Relaxed surfaces of Sr3Ti2O7 (P4/mmm)

Miller indices refer to the conventional cell with roughly a = 3.9 Å, c = 20.3 Å. A slab's termination, or an adsorbate's site, needn't be the most stable one. Unless it was free, the lattice is the bulk crystal's, which may come from another functional.

A (001) slab (14 O, 6 Sr and 4 Ti atoms), relaxed in r2SCAN with the first 10 atoms held:
24
Lattice="3.9001 0 0 0 3.9001 0 0 0 33.4595" pbc="T T F"
Ti 0 0 13.593
O 1.95 0 13.593
O 0 1.95 13.593
O 0 0 15.549
Sr 1.95 1.95 15.523
Ti 0 0 17.538
O 1.95 0 17.505
O 0 1.95 17.505
Sr 1.95 1.95 19.299
O 0 0 19.486
O 0 0 7.717
Sr 1.95 1.95 7.925
Ti 0 0 9.626
O 1.95 0 9.668
O 0 1.95 9.668
O 0 0 11.64
Sr 1.95 1.95 11.681
O 1.95 1.95 21.791
Sr 0 0 21.947
O 1.95 0 23.791
O 0 1.95 23.791
Ti 1.95 1.95 23.799
Sr 0 0 25.568
O 1.95 1.95 25.74

A (110) slab (56 O, 24 Sr and 16 Ti atoms), relaxed in r2SCAN:
96
Lattice="5.5156 0 0 0 20.3641 0 0 0 26.4313" pbc="T T F"
O 1.079 3.96 8.035
O 1.694 10.193 8.023
O 4.438 16.43 8.015
O 4.42 20.336 8.022
O 2.569 18.41 8.902
O 2.75 1.931 8.981
Sr 5.513 1.94 9.042
Ti 2.465 3.907 9.125
Sr 5.42 5.802 9.121
O 5.36 8.299 9.081
Ti 0.266 10.19 9.077
Sr 2.82 12.089 9.133
O 5.362 12.083 9.081
Sr 0.07 14.566 9.089
O 2.65 14.576 9.113
Ti 3.031 16.472 9.072
Sr 0.066 18.416 9.075
Ti 3.023 20.345 9.075
O 2.834 5.807 9.186
Sr 2.798 8.293 9.154
O 1.167 0.041 10.249
O 4.327 3.834 10.248
O 3.938 10.189 10.334
O 1.191 16.473 10.294
O 1.215 10.186 10.636
O 3.968 16.558 10.628
O 3.934 20.301 10.648
O 1.534 3.833 10.683
Ti 5.373 3.913 11.8
O 5.5 5.884 11.76
O 2.702 8.193 11.837
Ti 2.823 10.198 11.811
O 2.707 12.197 11.818
O 5.457 14.475 11.752
Sr 2.794 14.678 11.834
Ti 0.107 16.428 11.79
Ti 0.119 20.361 11.796
Sr 2.763 1.904 11.862
O 5.47 1.938 11.859
Sr 2.676 5.712 11.864
Sr 5.499 8.372 11.867
Sr 0.001 12.011 11.863
O 0.002 18.414 11.851
Sr 2.807 18.42 11.917
O 3.979 3.925 13.058
O 4.179 10.201 13.114
O 1.453 16.427 13.097
O 1.5 20.356 13.054
O 1.421 10.201 13.317
O 4.211 16.427 13.334
O 1.222 3.925 13.374
O 4.258 20.356 13.377
Sr 0.049 18.42 14.515
Sr 0.005 1.904 14.57
O 2.713 1.938 14.572
Ti 2.615 3.913 14.632
Sr 5.434 5.712 14.567
O 5.459 8.193 14.594
Sr 2.741 8.372 14.565
Ti 0.065 10.198 14.62
Sr 2.759 12.011 14.569
O 5.465 12.197 14.613
Sr 0.036 14.678 14.597
Ti 2.865 16.428 14.641
O 2.76 18.414 14.581
Ti 2.877 20.361 14.635
O 2.743 5.884 14.671
O 2.7 14.475 14.68
O 4.292 3.833 15.749
O 3.973 10.186 15.795
O 1.21 16.558 15.803
O 1.177 20.301 15.783
O 1.18 10.189 16.097
O 3.949 16.473 16.137
O 3.925 0.041 16.183
O 1.569 3.834 16.184
O 0.077 5.807 17.245
Ti 5.223 3.907 17.306
Sr 2.662 5.802 17.31
Sr 0.04 8.293 17.277
Sr 0.062 12.089 17.299
Sr 2.828 14.566 17.342
O 5.407 14.576 17.318
Sr 2.756 1.94 17.389
O 2.603 8.299 17.35
Ti 3.024 10.19 17.354
O 2.604 12.083 17.35
Ti 0.273 16.472 17.359
Sr 2.823 18.416 17.356
Ti 0.265 20.345 17.357
O 5.508 1.931 17.45
O 5.327 18.41 17.53
O 3.837 3.96 18.396
O 4.452 10.193 18.408
O 1.68 16.43 18.416
O 1.662 20.336 18.41

A (100) slab (42 O, 18 Sr and 12 Ti atoms), relaxed in r2SCAN with the first 24 atoms held:
72
Lattice="3.9001 0 0 0 20.3641 0 0 0 25.1504" pbc="T T F"
Ti 0 0 11.6
O 1.95 0 11.6
O 0 1.956 11.6
Ti 0 3.945 11.6
O 1.95 3.912 11.6
O 0 5.893 11.6
Sr 0 8.364 11.6
O 1.95 10.182 11.6
Sr 0 12 11.6
O 0 14.471 11.6
Ti 0 16.419 11.6
O 1.95 16.452 11.6
O 0 18.408 11.6
O 0 0 13.55
Sr 1.95 1.93 13.55
O 0 3.912 13.55
Sr 1.95 5.706 13.55
O 1.95 8.198 13.55
O 0 10.182 13.55
Ti 1.95 10.182 13.55
O 1.95 12.166 13.55
Sr 1.95 14.658 13.55
O 0 16.452 13.55
Sr 1.95 18.434 13.55
O 1.95 10.182 7.646
O 1.95 0 7.682
O 0 1.956 7.697
O 1.95 3.931 7.661
O 1.95 16.433 7.661
O 0 18.408 7.697
Ti 0 0 7.776
Ti 0 3.937 7.8
Ti 0 16.427 7.8
O 0 5.878 7.914
Sr 0 8.289 7.869
Sr 0 12.075 7.869
O 0 14.486 7.914
Sr 1.95 1.925 9.509
Sr 1.95 18.439 9.509
O 0 0 9.615
O 0 3.847 9.639
Sr 1.95 5.683 9.589
O 1.95 8.195 9.572
O 0 10.182 9.64
Ti 1.95 10.182 9.557
O 1.95 12.169 9.572
Sr 1.95 14.681 9.589
O 0 16.517 9.639
O 1.95 0 15.525
O 0 1.958 15.548
O 1.95 3.905 15.524
Sr 0 8.383 15.549
O 1.95 10.182 15.494
Sr 0 11.981 15.549
O 1.95 16.459 15.524
O 0 18.406 15.548
Ti 0 0 15.569
Ti 0 3.956 15.579
O 0 5.899 15.556
O 0 14.465 15.556
Ti 0 16.408 15.579
O 1.95 8.214 17.245
O 1.95 12.15 17.245
Sr 1.95 1.941 17.262
Sr 1.95 5.791 17.299
Ti 1.95 10.182 17.341
Sr 1.95 14.573 17.299
Sr 1.95 18.423 17.262
O 0 0 17.481
O 0 3.944 17.494
O 0 10.182 17.521
O 0 16.42 17.494

A (210) slab (84 O, 36 Sr and 24 Ti atoms), relaxed in r2SCAN with the first 48 atoms held:
144
Lattice="8.721 0 0 0 20.3641 0 0 0 24.9931" pbc="T T F"
O 0.872 0 11.188
Ti 5.233 0 11.188
O 5.233 1.956 11.188
O 0.872 3.912 11.188
Ti 5.233 3.945 11.188
O 5.233 5.893 11.188
Sr 5.233 8.364 11.188
O 0.872 10.182 11.188
Sr 5.233 12 11.188
O 5.233 14.471 11.188
Ti 5.233 16.419 11.188
O 0.872 16.452 11.188
O 5.233 18.408 11.188
O 3.488 0 12.06
Sr 7.849 1.93 12.06
O 3.488 3.912 12.06
Sr 7.849 5.706 12.06
O 7.849 8.198 12.06
O 3.488 10.182 12.06
Ti 7.849 10.182 12.06
O 7.849 12.166 12.06
Sr 7.849 14.658 12.06
O 3.488 16.452 12.06
Sr 7.849 18.434 12.06
Ti 1.744 0 12.933
O 6.105 0 12.933
O 1.744 1.956 12.933
Ti 1.744 3.945 12.933
O 6.105 3.912 12.933
O 1.744 5.893 12.933
Sr 1.744 8.364 12.933
O 6.105 10.182 12.933
Sr 1.744 12 12.933
O 1.744 14.471 12.933
Ti 1.744 16.419 12.933
O 6.105 16.452 12.933
O 1.744 18.408 12.933
O 0 0 13.805
Sr 4.36 1.93 13.805
O 0 3.912 13.805
Sr 4.36 5.706 13.805
O 4.36 8.198 13.805
O 0 10.182 13.805
Ti 4.36 10.182 13.805
O 4.36 12.166 13.805
Sr 4.36 14.658 13.805
O 0 16.452 13.805
Sr 4.36 18.434 13.805
O 3.769 1.865 7.33
O 3.769 18.499 7.33
O 3.828 5.502 7.414
O 3.828 14.862 7.414
Ti 3.398 0 7.806
O 7.539 0 7.834
Ti 3.39 3.781 7.826
O 7.542 3.934 7.82
O 7.757 10.182 7.785
O 7.542 16.43 7.82
Ti 3.39 16.583 7.826
Sr 3.519 8.15 7.968
Sr 3.519 12.214 7.968
O 1.817 0 8.548
O 1.843 10.182 8.502
Sr 6.209 1.932 8.622
O 1.785 3.864 8.56
Sr 6.135 5.725 8.608
O 5.865 8.232 8.562
Ti 6.238 10.182 8.62
O 5.865 12.132 8.562
Sr 6.135 14.64 8.608
O 1.785 16.5 8.56
Sr 6.209 18.432 8.622
Ti 8.597 0 9.23
Ti 8.599 3.936 9.227
Ti 8.599 16.429 9.227
O 4.414 0 9.282
O 4.38 3.779 9.348
O 4.284 10.182 9.304
O 4.38 16.585 9.348
Sr 8.719 8.384 9.411
Sr 8.719 11.98 9.411
O 8.665 1.959 9.493
O 8.663 5.915 9.53
O 8.663 14.449 9.53
O 8.665 18.405 9.493
O 2.594 8.128 10.206
Ti 2.585 10.182 10.202
O 2.594 12.237 10.206
O 6.937 10.182 10.324
O 6.938 0 10.362
Sr 2.397 1.924 10.42
O 6.933 3.922 10.354
Sr 2.447 5.638 10.385
Sr 2.447 14.726 10.385
O 6.933 16.442 10.354
Sr 2.397 18.44 10.42
Sr 7.135 8.406 14.577
O 2.652 10.182 14.622
Sr 7.135 11.959 14.577
O 2.685 0 14.69
Ti 7.034 0 14.702
O 7.005 1.97 14.689
O 2.664 3.846 14.671
Ti 7.016 3.954 14.749
O 6.958 5.968 14.734
O 6.958 14.396 14.734
Ti 7.016 16.41 14.749
O 2.664 16.518 14.671
O 7.005 18.394 14.689
O 0.946 8.176 15.434
O 0.946 12.188 15.434
O 5.275 0 15.643
Sr 0.867 5.665 15.615
O 5.232 10.182 15.566
Sr 0.867 14.699 15.615
O 5.278 3.888 15.66
O 5.278 16.476 15.66
Sr 0.804 1.914 15.803
Ti 0.972 10.182 15.754
Sr 0.804 18.45 15.803
Sr 3.416 8.325 16.337
Sr 3.416 12.04 16.337
Ti 3.339 0 16.405
Ti 3.335 3.897 16.378
O 3.672 5.831 16.419
O 7.824 10.182 16.411
O 3.672 14.533 16.419
Ti 3.335 16.468 16.378
O 7.739 0 16.459
O 7.728 3.976 16.473
O 7.728 16.388 16.473
O 3.731 1.938 16.678
O 3.731 18.426 16.678
Sr 6.163 1.943 16.963
Sr 6.034 5.927 17.016
Sr 6.034 14.437 17.016
Sr 6.163 18.421 16.963
Ti 6.181 10.182 17.134
O 1.793 0 17.189
O 1.805 3.912 17.196
O 2.037 10.182 17.165
O 1.805 16.452 17.196
O 5.709 8.442 17.544
O 5.709 11.922 17.544
